Relaxed surfaces of YSc3O6 (Ia-3)

Miller indices refer to the conventional cell with roughly a = 10.0 Å. A slab's termination, or an adsorbate's site, needn't be the most stable one. Unless it was free, the lattice is the bulk crystal's, which may come from another functional.

A (110) slab (48 O, 24 Sc and 8 Y atoms), relaxed in r2SCAN+rVV10 with the first 34 atoms held:
80
Lattice="8.6688 0 0 -2.8896 8.173 0 0 0 28.2297" pbc="T T F"
Sc 7.4 1.271 11.405
O 1.939 3.309 11.4
O -0.416 4.974 11.409
Sc 1.621 5.357 11.405
O 0.758 0.709 11.518
Sc 4.158 3.189 11.62
O 0.758 7.406 11.618
O 6.537 0.058 12.847
Sc 7.048 4.211 12.959
O -2.125 6.387 12.965
O 3.655 1.733 13.056
Y 1.445 2.043 13.174
Y 4.334 6.13 13.174
O -0.765 2.353 13.292
O 2.125 5.872 13.384
Sc 1.621 8.048 13.39
O 5.021 4.029 13.502
Sc 7.4 0.897 14.728
O -0.758 4.853 14.73
O 2.132 3.377 14.83
O 0.951 0.777 14.948
Sc 4.158 2.816 14.944
Sc -1.621 6.902 14.944
O 0.416 7.285 14.939
O 5.363 1.092 15.057
Sc 1.269 5.233 15.159
O 4.828 7.033 15.157
O 5.014 4.034 16.386
O 7.718 1.917 16.504
Sc 1.269 2.168 16.498
O 2.474 6.193 16.595
Y 4.334 0 16.713
Y -1.445 4.086 16.713
O 3.305 1.98 16.831
O 4.898 0.822 7.684
O 5.098 7.585 7.741
Sc 1.704 4.818 7.859
O 3.748 4.851 7.861
O -0.322 5.405 7.9
Sc 4.191 2.774 8.026
O 6.147 3.045 8.042
O 1.924 2.916 8.091
Sc -1.735 6.902 8.081
Sc 6.9 1.075 8.196
Sc 4.147 6.216 9.313
O -0.81 8.129 9.284
O -0.425 2.064 9.549
Y -1.356 4.057 9.506
O 1.955 5.963 9.462
Y 1.39 8.127 9.569
O 6.201 6.04 9.736
Sc 1.587 1.913 9.847
O 6.487 0.042 9.938
O 3.809 2.119 9.906
O 3.86 5.236 11.169
Sc -1.254 7.003 11.241
O 6.215 3.022 11.264
Sc 4.535 5.996 16.923
O 0.776 4.152 17.048
O -1.957 6.258 16.953
O 0.928 1.158 18.305
Sc 4.489 2.877 18.299
O 5.37 0.892 18.432
O 0.401 7.071 18.377
Sc 7.401 1.267 18.527
Sc 1.627 5.377 18.531
O 6.539 3.279 18.641
O 4.853 7.355 18.603
O 3.664 4.806 18.655
Sc -1.63 7.228 18.865
Sc 4.036 0.093 19.923
O 0.709 4.163 19.875
O 3.645 2.217 20
Y 1.462 2.024 20.216
Sc -1.185 3.894 20.245
O 6.47 5.65 20.213
Y 4.31 6.083 20.212
O 2.291 6.702 20.332
O 7.887 1.902 20.467
O -0.788 8.155 20.503

A (111) slab (144 O, 72 Sc and 24 Y atoms), relaxed in r2SCAN+rVV10 with the first 80 atoms held:
240
Lattice="14.156 0 0 7.078 12.2595 0 0 0 31.8058" pbc="T T F"
O 12.5 7.081 13.429
O 15.93 7.285 13.429
O 14.038 10.153 13.429
O 5.195 0.709 13.771
O 10.945 4.144 13.771
O 13.828 4.139 13.778
O 5.095 7.406 13.771
O 17.813 9.906 13.778
O 10.826 10.474 13.778
O 1.765 0.777 13.964
O 12.6 1.14 13.964
O 6.869 10.342 13.964
Sc 14.372 2.168 14.282
Sc 15.71 5.233 14.282
Sc 10.833 8.297 14.282
Sc 8.848 10.989 14.282
Sc 15.926 10.989 14.282
Sc 19.249 11.362 14.282
Y 3.539 2.043 14.458
Y 10.617 2.043 14.458
Y 7.078 8.173 14.458
Y 14.156 8.173 14.458
Sc 6.862 1.919 14.634
Sc 9.063 4.984 14.634
Sc 5.309 5.357 14.634
Sc 12.387 5.357 14.634
Sc 17.479 8.048 14.634
Sc 12.602 11.113 14.634
O 8.634 2.947 14.952
O 5.313 3.309 14.952
O 7.287 6.004 14.952
O 16.039 3.377 15.145
O 17.486 5.872 15.138
O 10.499 6.44 15.138
O 9.061 8.94 15.145
O 14.484 12.207 15.138
O 17.367 12.202 15.145
O 14.274 6.193 15.487
O 12.382 9.061 15.487
O 15.812 9.265 15.487
O 14.038 1.98 16.319
O 19.578 11.167 16.319
O 8.852 11.372 16.319
O 3.657 1.733 16.668
O 10.826 2.301 16.668
O 12.273 4.796 16.661
O 6.75 8.226 16.668
O 18.023 8.231 16.661
O 12.173 11.493 16.661
O 6.869 2.169 16.854
O 8.843 4.864 16.854
O 5.522 5.226 16.854
Sc 10.833 0.124 17.172
Sc 1.77 2.816 17.172
Sc 8.848 2.816 17.172
Sc 5.093 3.189 17.172
Sc 7.294 6.254 17.172
Sc 8.632 9.319 17.172
Y 0 0 17.348
Y 7.078 0 17.348
Y 3.539 6.13 17.348
Y 10.617 6.13 17.348
Sc 12.602 2.94 17.524
Sc 13.94 6.005 17.524
Sc 16.141 9.07 17.524
Sc 12.387 9.444 17.524
Sc 19.465 9.444 17.524
Sc 10.401 12.135 17.524
O 15.712 7.033 17.842
O 12.391 7.396 17.842
O 14.365 10.09 17.842
O 9.061 0.767 18.035
O 3.211 4.029 18.035
O 14.484 4.034 18.027
O 8.961 7.464 18.035
O 10.408 9.959 18.027
O 17.577 10.526 18.027
O 12.382 0.888 18.377
O 1.656 1.092 18.377
O 7.196 10.279 18.377
O 14.236 2.095 7.717
O 8.853 11.143 7.717
O 19.38 11.281 7.717
O 3.644 1.781 8.063
O 10.792 2.266 8.063
O 6.798 8.213 8.063
O 6.925 2.225 8.162
O 8.767 4.885 8.162
O 12.383 4.887 8.152
O 5.542 5.15 8.162
O 17.889 8.28 8.152
O 12.197 11.352 8.152
Y 0 0 8.37
Sc 8.882 2.845 8.56
Sc 5.101 3.145 8.56
Sc 7.251 6.27 8.56
Y 6.97 0.072 8.657
Sc 10.948 0.238 8.654
Sc 1.81 2.66 8.654
Sc 12.67 2.965 8.722
Y 10.608 6 8.657
Y 3.656 6.187 8.657
Sc 8.476 9.362 8.654
Sc 19.409 9.49 8.722
Sc 10.389 12.064 8.722
Sc 13.882 5.98 9.029
O 15.671 6.953 9.049
O 12.342 7.471 9.049
Sc 16.192 9.032 9.029
Sc 12.394 9.507 9.029
O 14.455 10.095 9.049
O 9.005 0.749 9.351
O 3.225 4.086 9.351
O 14.576 4.066 9.439
O 9.004 7.424 9.351
O 10.389 9.863 9.439
O 17.503 10.59 9.439
O 12.494 0.912 9.723
O 1.621 0.983 9.723
O 7.119 10.364 9.723
O 5.414 2.989 10.558
O 8.86 3.194 10.558
O 6.96 6.076 10.558
O 6.732 0.044 10.826
O 10.752 5.808 10.826
O 3.75 6.407 10.826
O 3.861 0.052 10.895
O 12.181 3.318 10.895
O 5.192 8.89 10.895
O 13.907 6.276 11.072
O 15.923 8.906 11.072
O 12.638 9.337 11.072
Sc 8.632 1.143 11.364
Sc 3.752 4.212 11.364
Sc 15.942 6.847 11.41
Sc 8.85 6.904 11.364
Sc 12.115 7.29 11.41
Sc 14.412 10.383 11.41
Y 7.078 4.086 11.589
Y 14.143 4.053 11.577
Y 10.595 10.244 11.577
Y 17.731 10.222 11.577
Sc 1.979 0.862 11.727
Sc 5.268 1.261 11.739
Sc 12.42 1.283 11.727
Sc 10.43 3.932 11.739
Sc 5.536 7.067 11.739
Sc 6.835 10.115 11.727
O 14.382 1.923 12.087
O 8.631 11.102 12.087
O 19.455 11.494 12.087
O 10.407 1.771 12.239
O 3.408 2.361 12.239
O 7.419 8.127 12.239
O 16.14 4.881 12.25
O 10.313 8.101 12.25
O 16.015 11.537 12.25
O 7.194 2.09 12.588
O 5.291 4.984 12.588
O 8.749 5.185 12.588
O 5.407 2.987 19.218
O 8.865 3.189 19.218
O 6.962 6.083 19.218
O 6.737 0.046 19.567
O 3.843 0.072 19.555
O 12.172 3.292 19.555
O 10.748 5.812 19.567
O 3.749 6.402 19.567
O 5.219 8.896 19.555
O 13.93 6.25 19.719
O 15.935 8.939 19.719
O 12.603 9.331 19.719
Sc 8.62 1.106 20.067
Sc 3.726 4.241 20.067
Sc 8.888 6.912 20.067
Sc 15.892 6.89 20.079
Sc 12.177 7.311 20.079
Sc 14.399 10.317 20.079
Y 7.078 4.086 20.217
Y 14.169 4.12 20.229
Y 10.639 10.188 20.229
Y 17.659 10.211 20.229
Sc 2.041 0.883 20.396
Sc 5.306 1.269 20.441
Sc 12.37 1.326 20.396
Sc 10.404 3.961 20.441
Sc 5.524 7.03 20.441
Sc 6.822 10.05 20.396
O 14.405 1.897 20.734
O 8.596 11.095 20.734
O 19.467 11.527 20.734
O 16.131 4.855 20.911
O 10.295 8.121 20.911
O 16.042 11.543 20.911
O 10.406 1.766 20.979
O 3.404 2.365 20.979
O 7.424 8.129 20.979
O 7.196 2.097 21.247
O 5.296 4.979 21.247
O 8.742 5.184 21.247
O 12.535 7.19 22.083
O 15.818 7.261 22.083
O 14.115 10.068 22.083
O 13.736 4.107 22.366
O 17.887 9.842 22.366
O 10.845 10.569 22.366
O 5.152 0.749 22.454
O 10.931 4.087 22.454
O 5.151 7.423 22.454
O 1.814 0.702 22.757
O 12.641 1.22 22.757
Sc 14.43 2.193 22.777
O 6.779 10.337 22.757
Sc 8.84 10.926 22.777
Sc 19.198 11.401 22.777
Y 10.5 1.986 23.149
Y 3.548 2.173 23.149
Sc 15.642 5.208 23.084
Y 7.186 8.101 23.149
Sc 10.845 8.368 23.084
Sc 15.981 10.943 23.084
Sc 6.905 1.903 23.245
Sc 9.055 5.028 23.245
Sc 5.274 5.328 23.245
Sc 12.346 5.513 23.152
Sc 17.364 7.935 23.152
Sc 12.758 11.07 23.152
Y 14.156 8.173 23.436
O 8.614 3.023 23.644
O 5.389 3.288 23.644
O 7.231 5.948 23.644
O 15.929 3.286 23.654
O 17.52 5.907 23.743
O 10.512 6.392 23.743
O 9.037 9.081 23.654
O 14.436 12.219 23.743
O 17.502 12.152 23.654
O 14.076 6.078 24.089
O 16.01 9.152 24.089
O 12.381 9.289 24.089
